Relaxed point defects in Bi4As2Se3 (P-3m1)

Each is one defect in a periodic cell, named by the atoms that it adds and removes. Nearby atoms may have rearranged, and its site needn't be the most stable one. Unless it was free, the lattice is the bulk crystal's, which may come from another functional.

One interstitial Ni atom (As14Bi28NiSe21, charge +2, atomic moments summing to 1.8 μB), loosely relaxed in r2SCAN+rVV10:
64
Lattice="8.3473 7.2289 0 -2.0868 10.8434 0 0 0 16.6988" pbc="T T T"
Se 2.077 3.616 0.012
Se -0.012 7.227 0.018
Se 4.165 7.238 0.002
Bi -0.012 2.457 1.902
Bi 6.251 6.033 1.906
Bi 0.01 9.664 1.897
Bi 4.119 9.654 1.896
Bi 6.279 13.239 1.907
Bi 2.104 13.311 1.899
Bi 2.078 6.033 1.977
As -0.001 4.835 3.549
As 2.102 8.443 3.54
As 6.235 8.456 3.467
As 0.045 12.087 3.462
As 6.274 15.626 3.468
As 4.178 4.805 3.555
As 4.179 12.052 3.565
Bi 0.01 0.045 5.193
Bi 2.171 3.652 5.489
Bi -0.024 7.237 5.498
Bi 4.158 7.344 5.469
Bi 6.227 10.844 5.479
Bi 2.09 10.948 5.471
Bi 4.251 14.477 5.476
Se 0.017 2.242 6.999
Se 2.116 6.058 6.997
Se 6.43 6.139 6.995
Se -0.122 9.736 7.009
Se 4.158 9.681 7.025
Se 6.29 13.238 7.025
Se 2.138 13.296 7.028
Ni 0 0.002 8.34
Se 4.119 4.816 9.664
Se -0.031 4.869 9.664
Se 2.1 8.426 9.665
Se 6.375 8.368 9.683
Se -0.183 11.958 9.692
Se 4.143 12.049 9.693
Se 6.237 15.844 9.692
Bi 2.023 3.663 11.216
Bi 4.188 7.193 11.219
Bi 0.044 7.289 11.214
Bi 2.109 10.791 11.215
Bi 6.293 10.898 11.195
Bi 4.1 14.489 11.2
Bi -0.001 0.014 11.491
As 2.071 6.033 13.125
As 4.146 9.648 13.149
As 2.073 13.284 13.136
As 6.251 13.259 13.142
As -0.023 2.465 13.224
As 6.208 6.005 13.223
As 0.015 9.636 13.221
Bi 4.186 12.083 14.714
Bi 4.162 4.805 14.786
Bi -0.014 4.879 14.781
Bi 2.141 8.466 14.795
Bi 6.255 8.455 14.793
Bi 0.017 12.089 14.773
Bi 6.276 15.665 14.788
Se 8.335 7.23 16.696
Se 2.077 10.835 16.688
Se 6.251 10.847 16.671
Se 4.17 14.458 16.676

One interstitial Ni atom (As14Bi28NiSe21, charge +4), relaxed in r2SCAN+rVV10:
64
Lattice="8.3473 7.2289 0 -2.0868 10.8434 0 0 0 16.6988" pbc="T T T"
Se 2.083 3.607 0.036
Se -0.008 7.226 0.023
Se 4.179 7.236 0.016
Se 8.335 7.241 0.001
Bi -0.027 2.459 1.907
Bi 6.255 6.04 1.905
Bi 4.112 9.644 1.875
Bi 0.014 9.679 1.898
Bi 6.302 13.245 1.907
Bi 2.104 13.345 1.889
Bi 2.076 6.038 1.99
As 0.056 12.123 3.45
As 2.115 8.452 3.543
As 6.231 8.453 3.47
As 6.282 15.637 3.468
As 4.162 4.808 3.567
As -0.006 4.859 3.561
As 4.201 12.057 3.596
Bi 0.016 0.051 5.183
Bi 2.183 3.647 5.503
Bi -0.015 7.243 5.526
Bi 4.156 7.373 5.498
Bi 6.234 10.856 5.504
Bi 2.098 10.957 5.487
Bi 4.262 14.481 5.473
Se 2.119 6.079 7.012
Se 6.484 6.194 7.029
Se -0.141 9.799 7.048
Se 6.295 13.245 7.032
Se 2.14 13.302 7.034
Se 0.016 2.187 7.056
Se 4.149 9.709 7.053
Ni -2.076 10.843 8.335
Se 2.111 8.404 9.634
Se 6.241 15.893 9.629
Se 4.123 4.814 9.657
Se -0.03 4.86 9.657
Se 6.377 8.321 9.659
Se -0.236 11.902 9.653
Se 4.145 12.029 9.684
Bi 2.018 3.661 11.211
Bi 4.181 7.181 11.214
Bi 0.039 7.277 11.178
Bi 2.108 10.755 11.189
Bi 6.288 10.883 11.181
Bi 4.088 14.477 11.191
Bi 8.33 7.23 11.49
As 2.042 6.015 13.092
As 4.135 9.645 13.147
As 2.09 13.284 13.125
As 6.254 13.25 13.135
As -0.032 2.453 13.225
As 6.197 5.978 13.234
As 0.026 9.637 13.22
Bi 4.191 12.085 14.702
Bi 4.155 4.775 14.79
Bi -0.039 4.87 14.776
Bi 6.252 8.433 14.795
Bi 2.148 8.47 14.809
Bi 0.009 12.075 14.771
Bi 6.29 15.661 14.783
Se 4.166 14.471 16.65
Se 2.063 10.83 16.675
Se 6.244 10.859 16.667

One interstitial Ni atom (As14Bi28NiSe21, charge +1, atomic moments summing to 0.7 μB), loosely relaxed in r2SCAN+rVV10:
64
Lattice="8.3473 7.2289 0 -2.0868 10.8434 0 0 0 16.6988" pbc="T T T"
Bi 6.218 6.014 1.843
Bi -0.025 2.439 1.851
Bi 2.076 6.008 1.92
Bi 0.021 9.582 1.871
Bi 4.155 9.613 1.865
Bi 2.065 13.241 1.875
Bi 6.224 13.248 1.867
Ni -2.053 10.851 3.443
As 0.006 4.832 3.5
As 4.179 4.811 3.501
As 2.119 8.419 3.503
As 4.177 12.036 3.492
As 6.305 8.411 3.551
As -0.01 12.029 3.575
As 6.269 15.705 3.557
Bi 4.167 14.45 5.445
Bi 2.092 3.654 5.466
Bi 0.028 7.233 5.463
Bi 4.197 7.228 5.462
Bi 2.136 10.841 5.475
Bi 6.285 10.882 5.454
Bi -2.052 10.855 6.014
Se 2.112 6.025 7
Se 4.239 9.646 6.995
Se 2.103 13.246 6.986
Se 6.273 13.281 6.987
Se 0.022 2.604 7.121
Se 6.139 5.938 7.107
Se 0.192 9.557 7.118
Se -0.035 4.837 9.677
Se 4.122 4.81 9.667
Se 2.09 8.422 9.671
Se 6.232 8.434 9.656
Se -0.026 12.04 9.661
Se 4.143 12.047 9.653
Se 6.231 15.662 9.651
Bi 2.067 3.597 11.196
Bi -0.008 7.234 11.188
Bi 4.179 7.212 11.195
Bi 2.089 10.824 11.185
Bi 6.247 10.845 11.191
Bi 4.148 14.441 11.173
Bi 6.249 18.06 11.184
As -0.014 2.414 13.143
As 2.07 6.036 13.142
As 2.08 13.264 13.14
As 6.252 13.265 13.144
As 6.252 6.036 13.159
As 4.154 9.643 13.153
As -0.021 9.652 13.154
Bi 0.014 4.828 14.718
Bi 4.175 4.823 14.721
Bi 2.093 8.436 14.736
Bi 6.277 8.426 14.729
Bi 0.004 12.064 14.72
Bi 4.187 12.052 14.726
Bi 6.282 15.668 14.738
Se 0.002 0.009 16.65
Se 2.095 3.608 16.668
Se -0.022 7.211 16.659
Se 4.163 7.251 16.655
Se 2.123 10.835 16.689
Se 6.238 10.903 16.691
Se 4.136 14.446 16.686

One interstitial Ni atom (As14Bi28NiSe21, charge +3, atomic moments summing to 1.2 μB), relaxed in r2SCAN+rVV10:
64
Lattice="8.3473 7.2289 0 -2.0868 10.8434 0 0 0 16.6988" pbc="T T T"
Se 2.081 3.598 0.013
Se -0.016 7.22 0.013
Se 4.166 7.239 0.006
Bi -0.016 2.464 1.908
Bi 6.246 6.033 1.916
Bi 4.12 9.65 1.897
Bi 0.011 9.662 1.888
Bi 6.279 13.247 1.912
Bi 2.106 13.32 1.899
Bi 2.074 6.039 1.976
As 2.105 8.44 3.541
As 6.241 8.455 3.474
As 0.042 12.083 3.451
As 6.274 15.641 3.468
As 4.17 4.803 3.552
As -0.004 4.853 3.55
As 4.18 12.052 3.573
Bi 0.027 0.055 5.188
Bi 2.168 3.656 5.494
Bi -0.024 7.253 5.512
Bi 4.163 7.357 5.475
Bi 6.242 10.849 5.488
Bi 2.09 10.954 5.48
Bi 4.26 14.503 5.47
Se 0.018 2.251 6.994
Se 2.116 6.068 7.001
Se 6.432 6.147 6.98
Se -0.102 9.735 7.013
Se 4.162 9.695 7.032
Se 6.292 13.246 7.032
Se 2.142 13.314 7.031
Ni -2.087 10.841 8.34
Se 4.115 4.803 9.662
Se -0.032 4.857 9.654
Se 2.101 8.42 9.654
Se 6.355 8.364 9.683
Se -0.187 11.947 9.702
Se 4.143 12.043 9.693
Se 6.236 15.83 9.699
Bi 2.014 3.648 11.219
Bi 4.191 7.187 11.212
Bi 0.031 7.295 11.193
Bi 2.104 10.781 11.207
Bi 6.294 10.884 11.182
Bi 4.104 14.484 11.204
Bi 8.333 7.24 11.495
As 2.068 6.024 13.115
As 4.142 9.653 13.149
As 6.255 13.241 13.138
As 2.081 13.283 13.138
As -0.025 2.447 13.229
As 6.209 6.011 13.232
As 0.01 9.625 13.216
Bi 4.191 12.084 14.712
Bi 4.16 4.801 14.78
Bi -0.013 4.872 14.779
Bi 2.145 8.476 14.793
Bi 6.251 8.458 14.807
Bi 0.023 12.087 14.766
Bi 6.279 15.655 14.783
Se 8.334 7.23 16.694
Se 2.076 10.818 16.685
Se 6.249 10.854 16.678
Se 4.162 14.467 16.677

One interstitial Ni atom (As32Bi64NiSe48), loosely relaxed in r2SCAN+rVV10:
145
Lattice="16.6945 0 0 8.3473 14.4579 0 0 0 16.6988" pbc="T T T"
Se 8.356 0.003 0.018
Se 2.1 3.613 -0.001
Se 6.253 3.605 0.04
Se 10.455 3.608 0.04
Se 14.607 3.613 0
Se 4.187 7.224 0.018
Se 8.354 7.244 0.04
Se 12.523 7.224 0.022
Se 16.704 7.219 0.019
Se 14.61 10.844 0.018
Se 18.796 10.841 0.017
Bi 4.156 2.394 1.918
Bi 8.35 2.406 1.945
Bi 12.537 2.395 1.92
Bi 16.693 2.429 1.934
Bi 6.259 6.023 1.949
Bi 10.44 6.025 1.95
Bi 18.785 6.023 1.949
Bi 12.526 9.637 1.949
Bi 16.698 9.638 1.941
Bi 20.872 9.633 1.948
Bi 8.345 9.656 1.915
Bi 10.454 13.234 1.937
Bi 22.944 13.248 1.928
Bi 14.613 13.252 1.947
Bi 18.783 13.25 1.947
Bi 14.611 6.023 1.951
Ni 8.379 14.437 3.434
As 6.256 1.207 3.514
As 10.462 1.207 3.514
As 4.181 4.801 3.513
As 8.362 4.817 3.52
As 12.54 4.802 3.515
As 16.709 4.835 3.544
As 6.284 8.445 3.515
As 14.624 8.436 3.518
As 18.791 8.435 3.518
As 10.436 8.452 3.515
As 12.544 12.045 3.54
As 16.708 12.045 3.519
As 20.876 12.044 3.538
As 2.085 1.201 3.601
As 14.644 1.2 3.589
As 8.366 12.057 3.595
Bi 4.188 0.001 5.478
Bi 8.346 0.007 5.472
Bi 6.254 3.617 5.479
Bi 10.437 3.615 5.481
Bi 14.606 3.636 5.484
Bi 18.781 3.632 5.483
Bi 4.175 7.23 5.465
Bi 8.345 7.237 5.477
Bi 12.517 7.229 5.465
Bi 16.692 7.241 5.486
Bi 10.449 10.837 5.482
Bi 14.613 10.844 5.488
Bi 18.773 10.844 5.483
Bi 22.939 10.836 5.478
Bi 20.85 14.454 5.476
Bi 16.69 0.007 5.978
Se 4.189 2.414 7.009
Se 8.357 2.413 7.005
Se 12.532 2.41 7.007
Se 6.273 6.025 7.003
Se 10.446 6.026 7.002
Se 14.603 6.05 7.005
Se 18.806 6.058 7.003
Se 8.36 9.636 7.004
Se 12.551 9.608 7.006
Se 16.704 9.644 7.018
Se 20.861 9.613 7.002
Se 14.648 13.254 7.007
Se 18.765 13.254 7.005
Se 16.712 2.592 7.121
Se 10.593 13.174 7.111
Se 22.808 13.162 7.112
Se 2.09 1.197 9.726
Se 6.267 1.193 9.724
Se 10.434 1.195 9.718
Se 14.615 1.199 9.722
Se 4.174 4.816 9.719
Se 8.346 4.816 9.722
Se 12.526 4.819 9.719
Se 16.699 4.845 9.743
Se 6.263 8.429 9.724
Se 10.442 8.432 9.727
Se 14.615 8.432 9.734
Se 18.784 8.432 9.733
Se 8.353 12.042 9.729
Se 12.548 12.031 9.741
Se 16.699 12.036 9.736
Se 20.843 12.026 9.747
Bi 6.275 3.606 11.247
Bi 10.45 3.607 11.247
Bi 14.621 3.612 11.248
Bi 4.191 7.221 11.247
Bi 8.366 7.221 11.249
Bi 12.539 7.222 11.249
Bi 16.713 14.448 11.247
Bi 20.878 14.453 11.248
Bi 2.109 3.611 11.25
Bi 16.713 7.235 11.267
Bi 6.276 10.831 11.253
Bi 10.459 10.832 11.256
Bi 14.633 10.828 11.27
Bi 18.788 10.826 11.272
Bi 8.367 14.448 11.256
Bi 12.545 14.448 11.254
As 4.179 2.407 13.203
As 8.347 2.414 13.208
As 12.518 2.408 13.198
As 16.695 2.409 13.2
As 6.267 6.014 13.207
As 10.428 6.015 13.208
As 14.606 6.021 13.21
As 18.787 6.019 13.211
As 8.349 9.63 13.204
As 12.523 9.63 13.215
As 16.694 9.634 13.233
As 20.871 9.628 13.212
As 10.438 13.248 13.203
As 14.613 13.25 13.213
As 22.953 13.248 13.199
As 18.779 13.255 13.21
Bi 2.095 1.202 14.777
Bi 6.271 1.199 14.787
Bi 10.448 1.204 14.781
Bi 14.625 1.2 14.778
Bi 4.185 4.813 14.786
Bi 8.358 4.815 14.786
Bi 12.534 4.814 14.783
Bi 16.707 4.817 14.781
Bi 6.277 8.43 14.785
Bi 10.445 8.433 14.789
Bi 14.619 8.427 14.802
Bi 18.798 8.427 14.799
Bi 8.357 12.049 14.776
Bi 12.534 12.045 14.787
Bi 16.71 12.046 14.8
Bi 20.878 12.046 14.78
Se 0.004 -0.001 16.675
Se 4.187 0.004 16.696
Se 12.521 -0.001 16.697
Se 6.265 10.837 16.697
Se 10.435 10.829 16.694
